Relaxed structures: I4/mcm Mo5Ge3(110) on I4/mcm Mo5Si3(110)

1 cell of Mo5Ge3(110) on 1 of Mo5Si3(110), with [001] along [001]; the film is strained by −1.2% and −2.0% in the plane and +1.4% along its normal. The learned potential PET-MAD placed the film on the substrate, for up to three pairs of terminations. DFT then relaxed up to 6 Å on each side of the interface, with the rest of the substrate held and the rest of the film rigid, and the same atoms of each slab alone.

The interface (12 Ge, 40 Mo and 12 Si atoms), relaxed in r2SCAN+rVV10:
64
Lattice="4.892 0 0 2.446 6.8119 0 0 0 40.32" pbc="T T F"
Si 4.895 3.407 6.881
Mo 2.447 2.183 7.087
Mo 2.45 4.646 7.088
Mo 4.895 1.058 7.945
Mo 4.895 5.76 7.946
Si 2.443 1.102 9.298
Mo 3.682 3.406 9.293
Mo 6.102 3.409 9.293
Si 2.446 5.714 9.299
Mo 4.893 1.009 10.632
Mo 4.894 5.806 10.631
Si 4.891 3.407 11.584
Mo 2.447 2.051 11.674
Mo 2.448 4.763 11.675
Si 1.223 0 12.681
Si 3.669 0 12.681
Mo 4.892 2.048 13.683
Mo 4.892 4.764 13.683
Si 2.446 3.406 13.808
Mo 2.446 1.005 14.728
Mo 2.445 5.807 14.728
Si 4.891 1.125 16.07
Mo 1.223 3.404 16.08
Mo 3.669 3.408 16.08
Si 4.892 5.686 16.07
Mo 2.448 1.001 17.439
Mo 2.443 5.81 17.439
Si 2.446 3.405 18.347
Mo 4.894 2.027 18.454
Mo 4.889 4.783 18.454
Si 3.668 6.811 19.501
Si 6.114 6.811 19.503
Mo 2.446 2.054 20.481
Mo 2.444 4.755 20.481
Ge 4.891 3.405 20.611
Mo 4.891 1.007 21.555
Mo 4.891 5.802 21.555
Ge 2.446 1.111 22.94
Mo 3.671 3.405 22.948
Mo 6.111 3.404 22.948
Ge 2.444 5.698 22.94
Mo 4.891 1.031 24.31
Mo 4.891 5.778 24.31
Ge 4.891 3.404 25.307
Mo 2.449 2.078 25.374
Mo 2.441 4.73 25.374
Ge 3.668 6.81 26.459
Ge 6.114 6.81 26.459
Mo 4.891 2.091 27.54
Mo 4.891 4.718 27.539
Ge 2.445 3.405 27.614
Mo 2.443 1.035 28.583
Mo 2.445 5.774 28.584
Ge 4.888 1.095 29.956
Mo 1.233 3.403 29.974
Mo 3.652 3.405 29.974
Ge 4.892 5.716 29.956
Mo 2.443 1.069 31.341
Mo 2.446 5.739 31.337
Mo 4.891 2.048 32.32
Mo 4.891 4.761 32.32
Ge 2.45 3.402 32.492
Ge 1.218 0.002 33.485
Ge 6.11 6.809 33.49

The strained slab of I4/mcm Mo5Ge3(110) alone (12 Ge and 20 Mo atoms), relaxed in r2SCAN+rVV10:
32
Lattice="4.892 0 0 2.446 6.8119 0 0 0 26.88" pbc="T T F"
Ge 4.891 3.401 6.766
Mo 2.442 2.173 7.158
Mo 2.447 4.629 7.158
Mo 4.9 1.025 8.049
Mo 4.88 5.777 8.048
Ge 2.449 1.095 9.433
Mo 3.687 3.4 9.379
Mo 6.093 3.401 9.379
Ge 2.44 5.707 9.433
Mo 4.89 1.036 10.754
Mo 4.89 5.766 10.754
Mo 2.445 2.088 11.843
Ge 4.89 3.401 11.77
Mo 2.442 4.713 11.843
Ge 3.667 6.806 12.928
Ge 6.113 6.807 12.927
Mo 4.89 2.087 14.008
Mo 4.89 4.715 14.008
Ge 2.444 3.401 14.083
Mo 2.442 1.031 15.051
Mo 2.443 5.771 15.053
Ge 4.887 1.091 16.424
Mo 1.232 3.399 16.443
Mo 3.651 3.401 16.442
Ge 4.891 5.713 16.425
Mo 2.442 1.065 17.81
Mo 2.445 5.735 17.805
Mo 4.89 2.044 18.789
Mo 4.89 4.758 18.789
Ge 2.449 3.399 18.961
Ge 3.663 6.81 19.954
Ge 6.109 6.806 19.959

The interface (12 Ge, 40 Mo and 12 Si atoms), relaxed in r2SCAN+rVV10:
64
Lattice="4.892 0 0 2.446 6.8119 0 0 0 40.32" pbc="T T F"
Si 3.665 0 6.51
Si 4.901 3.402 7.396
Mo 2.473 2.051 7.459
Mo 2.422 4.764 7.462
Mo 4.992 1.019 8.374
Mo 4.795 5.789 8.379
Si 2.474 1.111 9.771
Mo 3.679 3.398 9.761
Mo 6.105 3.414 9.766
Si 2.417 5.704 9.771
Mo 4.891 1.002 11.111
Mo 4.893 5.812 11.112
Si 4.892 3.406 12.028
Mo 2.446 2.048 12.153
Mo 2.446 4.764 12.153
Si 1.223 0 13.155
Si 3.669 0 13.155
Mo 4.892 2.048 14.157
Mo 4.892 4.764 14.157
Si 2.446 3.406 14.279
Mo 2.441 1.003 15.208
Mo 2.451 5.809 15.209
Si 4.889 1.126 16.549
Si 4.895 5.685 16.549
Mo 1.225 3.406 16.552
Mo 3.667 3.405 16.552
Mo 2.436 1.012 17.9
Mo 2.456 5.799 17.9
Si 2.446 3.405 18.835
Mo 4.905 2.056 18.926
Mo 4.879 4.754 18.926
Si 3.669 6.811 19.998
Ge 6.115 6.811 20
Mo 2.435 2.081 21
Mo 2.456 4.729 21.001
Ge 4.892 3.405 21.114
Mo 4.906 1.022 22.091
Mo 4.878 5.787 22.091
Ge 2.449 1.112 23.456
Mo 3.671 3.403 23.465
Mo 6.113 3.406 23.465
Ge 2.442 5.697 23.456
Mo 4.89 1.031 24.819
Mo 4.893 5.778 24.819
Ge 4.891 3.404 25.824
Mo 2.446 2.091 25.898
Mo 2.446 4.718 25.899
Ge 3.669 6.81 26.979
Ge 6.115 6.81 26.979
Mo 4.892 2.091 28.06
Ge 2.446 3.405 28.135
Mo 4.892 4.718 28.059
Mo 2.445 1.032 29.108
Mo 2.443 5.778 29.109
Ge 4.926 1.098 30.453
Mo 1.242 3.399 30.516
Mo 3.648 3.41 30.513
Ge 4.855 5.713 30.453
Mo 2.546 1.041 31.872
Mo 2.346 5.764 31.866
Mo 4.912 2.034 32.793
Mo 4.874 4.773 32.791
Ge 2.453 3.4 33.046
Ge 3.663 6.808 33.861

The strained slab of I4/mcm Mo5Ge3(110) alone (12 Ge and 20 Mo atoms), relaxed in r2SCAN+rVV10:
32
Lattice="4.892 0 0 2.446 6.8119 0 0 0 26.88" pbc="T T F"
Ge 6.115 6.805 6.56
Ge 4.892 3.4 7.34
Mo 2.458 2.039 7.636
Mo 2.434 4.76 7.637
Mo 5.012 1.009 8.545
Mo 4.771 5.79 8.545
Mo 3.695 3.393 9.888
Mo 6.089 3.407 9.888
Ge 2.49 1.1 9.961
Ge 2.402 5.7 9.961
Mo 4.91 1.036 11.277
Mo 4.875 5.764 11.277
Ge 4.892 3.4 12.285
Mo 2.446 2.086 12.36
Mo 2.446 4.713 12.36
Ge 3.669 6.806 13.441
Ge 6.115 6.806 13.441
Mo 4.892 2.086 14.522
Mo 4.892 4.714 14.521
Ge 2.446 3.4 14.596
Mo 2.445 1.028 15.57
Mo 2.444 5.773 15.571
Ge 4.927 1.094 16.915
Ge 4.856 5.709 16.915
Mo 1.242 3.394 16.978
Mo 3.648 3.405 16.975
Mo 2.546 1.036 18.334
Mo 2.346 5.76 18.328
Mo 4.913 2.03 19.255
Mo 4.874 4.769 19.252
Ge 2.453 3.396 19.508
Ge 3.663 6.804 20.323

The interface (12 Ge, 40 Mo and 12 Si atoms), relaxed in r2SCAN+rVV10:
64
Lattice="4.892 0 0 2.446 6.8119 0 0 0 40.32" pbc="T T F"
Si 3.665 0 6.502
Si 4.901 3.402 7.389
Mo 2.473 2.051 7.451
Mo 2.422 4.764 7.454
Mo 4.992 1.019 8.366
Mo 4.795 5.789 8.371
Si 2.474 1.111 9.763
Mo 3.679 3.398 9.754
Mo 6.105 3.414 9.758
Si 2.417 5.704 9.763
Mo 4.891 1.002 11.104
Mo 4.893 5.812 11.104
Si 4.892 3.406 12.02
Mo 2.446 2.048 12.145
Mo 2.446 4.764 12.145
Si 1.223 0 13.148
Si 3.669 0 13.148
Mo 4.892 2.048 14.15
Mo 4.892 4.764 14.15
Si 2.446 3.406 14.261
Mo 2.449 1.01 15.208
Mo 2.443 5.801 15.208
Si 4.903 1.121 16.529
Mo 1.226 3.408 16.536
Mo 3.666 3.402 16.536
Si 4.881 5.69 16.529
Mo 2.495 0.991 17.922
Mo 2.397 5.819 17.923
Si 2.446 3.405 18.804
Mo 4.86 1.991 18.882
Mo 4.925 4.819 18.882
Si 3.67 6.811 19.905
Mo 2.486 1.995 20.884
Mo 2.408 4.813 20.884
Ge 4.893 3.404 20.986
Mo 4.829 0.99 21.874
Mo 4.957 5.819 21.873
Ge 2.426 1.105 23.305
Mo 3.674 3.397 23.31
Mo 6.111 3.41 23.31
Ge 2.468 5.703 23.305
Mo 4.883 1.036 24.656
Mo 4.904 5.772 24.655
Mo 2.45 2.082 25.734
Ge 4.893 3.404 25.672
Mo 2.444 4.726 25.733
Ge 3.67 6.81 26.813
Ge 6.116 6.81 26.813
Mo 4.893 2.09 27.894
Mo 4.893 4.718 27.893
Ge 2.447 3.404 27.968
Mo 2.445 1.034 28.937
Mo 2.447 5.774 28.938
Ge 4.89 1.094 30.31
Mo 1.236 3.402 30.329
Mo 3.654 3.405 30.328
Ge 4.894 5.716 30.311
Mo 2.445 1.069 31.695
Mo 2.448 5.738 31.691
Mo 4.893 2.047 32.675
Mo 4.894 4.761 32.675
Ge 2.453 3.402 32.846
Ge 1.22 0.001 33.84
Ge 6.112 6.809 33.844
